Relaxed structures from a DFT study of the etch step (*Si)3SiF + H2O(g) → (*Si)2SiF(OH) + *SiH (H2O breaking the Si-Si back bond) on Si(111), with one F on each top Si atom

They can include metastable forms, forms that only their symmetry keeps from distorting, and reference structures, such as a clean host or a free molecule. Many lattices were held, and may come from another functional. Learned potentials proposed many of the starting structures, and made any amorphous part.

A slab (9 F, 11 H, 1 O and 54 Si atoms), relaxed in r2SCAN+rVV10 with the first 27 atoms held:
75
Lattice="11.531 0 0 -5.7655 9.9861 0 0 0 25" pbc="T T F"
H 1.922 1.11 6
H 5.765 1.11 6
H 9.609 1.11 6
H 0 4.438 6
H 3.844 4.438 6
H 7.687 4.438 6
H -1.922 7.767 6
H 1.922 7.767 6
H 5.766 7.767 6
Si 1.922 1.11 7.495
Si 5.765 1.11 7.495
Si 9.609 1.11 7.495
Si 0 4.438 7.495
Si 3.844 4.438 7.495
Si 7.687 4.438 7.495
Si -1.922 7.767 7.495
Si 1.922 7.767 7.495
Si 5.766 7.767 7.495
Si 0 0 8.28
Si 3.844 0 8.28
Si 7.687 0 8.28
Si -1.922 3.329 8.28
Si 1.922 3.329 8.28
Si 5.766 3.329 8.28
Si -3.844 6.657 8.28
Si 0 6.657 8.28
Si 3.844 6.657 8.28
Si -0.002 0.007 10.628
Si 3.848 0.008 10.629
Si 7.688 0 10.628
Si -1.913 3.319 10.63
Si 1.923 3.331 10.642
Si 5.761 3.321 10.629
Si -3.842 6.658 10.601
Si 0.016 6.655 10.63
Si 3.834 6.656 10.63
Si 3.839 2.221 11.447
Si 7.689 2.219 11.413
Si -1.923 5.55 11.363
Si 5.772 5.551 11.37
Si -3.842 8.872 11.374
Si 0.002 8.876 11.412
Si 3.845 8.876 11.412
Si 0.009 2.217 11.452
Si 1.927 5.542 11.464
Si -1.938 5.562 13.693
Si 5.776 5.558 13.702
Si -3.843 8.876 13.708
Si 0.015 2.22 13.829
Si 3.835 2.226 13.82
Si 7.69 2.223 13.768
Si 1.929 5.533 13.847
Si 0.001 8.878 13.768
Si 3.847 8.876 13.766
Si 5.77 1.11 14.529
Si 9.607 1.107 14.533
Si -0.056 4.464 14.519
Si 7.689 4.455 14.485
Si -1.933 7.766 14.487
Si 1.924 7.774 14.536
Si 5.78 7.764 14.489
Si 1.932 1.064 14.564
Si 3.902 4.458 14.552
F 1.974 0.739 16.137
F 5.78 1.103 16.138
F 9.586 1.095 16.141
F 7.702 4.484 16.091
F -0.33 4.574 16.113
F 4.229 4.551 16.128
F -1.949 7.737 16.093
F 5.796 7.748 16.096
F 1.926 7.805 16.144
O 1.918 3.393 16.531
H 1.162 3.665 17.064
H 2.628 3.197 17.151

A slab (9 F, 11 H, 1 O and 54 Si atoms), relaxed in r2SCAN+rVV10 with the first 27 atoms held:
75
Lattice="11.531 0 0 -5.7655 9.9861 0 0 0 25" pbc="T T F"
H 1.922 1.11 6
H 5.765 1.11 6
H 9.609 1.11 6
H 0 4.438 6
H 3.844 4.438 6
H 7.687 4.438 6
H -1.922 7.767 6
H 1.922 7.767 6
H 5.766 7.767 6
Si 1.922 1.11 7.495
Si 5.765 1.11 7.495
Si 9.609 1.11 7.495
Si 0 4.438 7.495
Si 3.844 4.438 7.495
Si 7.687 4.438 7.495
Si -1.922 7.767 7.495
Si 1.922 7.767 7.495
Si 5.766 7.767 7.495
Si 0 0 8.28
Si 3.844 0 8.28
Si 7.687 0 8.28
Si -1.922 3.329 8.28
Si 1.922 3.329 8.28
Si 5.766 3.329 8.28
Si -3.844 6.657 8.28
Si 0 6.657 8.28
Si 3.844 6.657 8.28
Si 3.846 0.023 10.637
Si 7.688 0.001 10.625
Si 11.528 -0.001 10.623
Si -1.921 3.331 10.622
Si 1.942 3.317 10.639
Si 5.746 3.317 10.637
Si -3.835 6.653 10.616
Si 0.001 6.658 10.622
Si 3.844 6.66 10.624
Si 0.002 2.222 11.396
Si 7.685 2.224 11.398
Si -1.916 5.547 11.413
Si 1.923 5.544 11.397
Si 5.772 5.547 11.383
Si -3.839 8.873 11.381
Si -0.003 8.877 11.4
Si 3.843 8.878 11.414
Si 3.844 2.219 11.529
Si -0.009 2.222 13.743
Si 7.683 2.223 13.746
Si 1.918 5.555 13.745
Si 5.777 5.554 13.723
Si -3.842 8.867 13.72
Si -0.002 8.88 13.748
Si -1.918 5.549 13.772
Si 3.844 8.879 13.77
Si 3.835 2.226 13.957
Si 1.866 1.069 14.538
Si 9.603 1.118 14.512
Si 0.009 4.435 14.512
Si 7.684 4.438 14.505
Si 3.854 4.509 14.541
Si -1.923 7.775 14.507
Si 1.916 7.769 14.513
Si 5.775 7.765 14.5
Si 5.805 1.088 14.568
F 1.617 0.858 16.121
F 6.034 0.957 16.148
F 9.611 1.135 16.118
F 0.033 4.423 16.12
F 7.659 4.435 16.113
F 3.913 4.829 16.123
F -1.937 7.801 16.114
F 1.906 7.755 16.119
F 5.798 7.754 16.106
O 3.666 2.322 16.926
H 3.016 1.806 17.414
H 3.789 3.14 17.419

A slab (9 F, 11 H, 1 O and 54 Si atoms), relaxed in r2SCAN+rVV10 with the first 27 atoms held:
75
Lattice="11.531 0 0 -5.7655 9.9861 0 0 0 25" pbc="T T F"
H 1.922 1.11 6
H 5.765 1.11 6
H 9.609 1.11 6
H 0 4.438 6
H 3.844 4.438 6
H 7.687 4.438 6
H -1.922 7.767 6
H 1.922 7.767 6
H 5.766 7.767 6
Si 1.922 1.11 7.495
Si 5.765 1.11 7.495
Si 9.609 1.11 7.495
Si 0 4.438 7.495
Si 3.844 4.438 7.495
Si 7.687 4.438 7.495
Si -1.922 7.767 7.495
Si 1.922 7.767 7.495
Si 5.766 7.767 7.495
Si 0 0 8.28
Si 3.844 0 8.28
Si 7.687 0 8.28
Si -1.922 3.329 8.28
Si 1.922 3.329 8.28
Si 5.766 3.329 8.28
Si -3.844 6.657 8.28
Si 0 6.657 8.28
Si 3.844 6.657 8.28
Si 3.848 -0.001 10.602
Si 7.696 0 10.628
Si -1.92 3.328 10.628
Si 1.919 3.336 10.628
Si 5.771 3.341 10.632
Si 7.679 6.646 10.632
Si 0.005 6.652 10.627
Si 3.849 6.655 10.641
Si 5.757 9.984 10.628
Si 0.001 2.218 11.412
Si 3.847 2.214 11.37
Si 7.69 2.219 11.414
Si -1.921 5.547 11.412
Si 1.927 5.552 11.439
Si -3.836 8.878 11.365
Si 0 8.878 11.378
Si 3.843 8.87 11.446
Si 5.762 5.55 11.475
Si 3.847 2.203 13.702
Si -3.825 8.882 13.695
Si -0.002 8.878 13.715
Si 0.002 2.215 13.767
Si 7.687 2.22 13.769
Si -1.922 5.547 13.767
Si 1.928 5.554 13.808
Si 3.838 8.865 13.819
Si 5.749 5.555 13.863
Si 1.935 1.099 14.486
Si 5.758 1.101 14.492
Si 9.61 1.112 14.532
Si -0.001 4.434 14.527
Si 3.825 4.379 14.542
Si 7.694 4.435 14.542
Si -1.918 7.776 14.488
Si 5.812 7.811 14.534
Si 1.885 7.782 14.553
F 1.953 1.08 16.093
F 5.735 1.094 16.098
F 9.614 1.123 16.14
F 3.71 4.069 16.121
F -0.007 4.428 16.135
F 7.734 4.414 16.148
F -1.928 7.803 16.094
F 1.646 7.898 16.14
F 6.039 8.051 16.116
O 4.006 6.581 16.614
H 3.435 6.051 17.18
H 4.364 7.28 17.172

A slab (9 F, 11 H, 1 O and 54 Si atoms), relaxed in r2SCAN+rVV10 with the first 27 atoms held:
75
Lattice="11.531 0 0 -5.7655 9.9861 0 0 0 25" pbc="T T F"
H 1.922 1.11 6
H 5.765 1.11 6
H 9.609 1.11 6
H 0 4.438 6
H 3.844 4.438 6
H 7.687 4.438 6
H -1.922 7.767 6
H 1.922 7.767 6
H 5.766 7.767 6
Si 1.922 1.11 7.495
Si 5.765 1.11 7.495
Si 9.609 1.11 7.495
Si 0 4.438 7.495
Si 3.844 4.438 7.495
Si 7.687 4.438 7.495
Si -1.922 7.767 7.495
Si 1.922 7.767 7.495
Si 5.766 7.767 7.495
Si 0 0 8.28
Si 3.844 0 8.28
Si 7.687 0 8.28
Si -1.922 3.329 8.28
Si 1.922 3.329 8.28
Si 5.766 3.329 8.28
Si -3.844 6.657 8.28
Si 0 6.657 8.28
Si 3.844 6.657 8.28
Si 3.85 0.033 10.641
Si 11.519 0.002 10.628
Si 1.914 3.325 10.643
Si 5.763 3.341 10.629
Si 9.603 3.318 10.628
Si 0.03 6.645 10.641
Si 3.85 6.65 10.63
Si -3.788 6.693 10.581
Si 1.912 9.98 10.629
Si 5.839 5.592 11.305
Si -0.01 2.213 11.437
Si 7.674 2.214 11.411
Si -1.911 5.543 11.385
Si -3.842 8.891 11.387
Si -0.01 8.87 11.418
Si 3.834 8.868 11.411
Si 3.837 2.251 11.476
Si 1.945 5.526 11.476
H 4.507 4.813 13.635
Si 5.803 5.566 13.62
Si -2.014 5.521 13.724
Si -3.916 8.806 13.727
Si -0.043 2.194 13.802
Si 7.631 2.179 13.766
Si -0.055 8.845 13.774
Si 3.781 8.848 13.767
Si 3.766 2.166 13.853
Si 1.841 5.506 13.854
Si 1.849 0.999 14.538
Si 5.714 1.071 14.548
Si 9.557 1.08 14.531
Si -0.129 4.429 14.537
Si 7.613 4.398 14.499
Si -1.988 7.728 14.505
Si 1.864 7.74 14.549
Si 5.69 7.717 14.502
Si 3.323 4.135 15.088
O 4.54 4.834 15.954
F 1.836 0.861 16.137
F 9.549 1.075 16.137
F 7.621 4.446 16.103
F -0.261 4.483 16.136
F -1.988 7.726 16.111
F 5.732 7.698 16.105
F 5.759 1.073 16.155
F 1.891 7.78 16.156
F 2.355 3.578 16.255
H 4.465 4.789 16.915
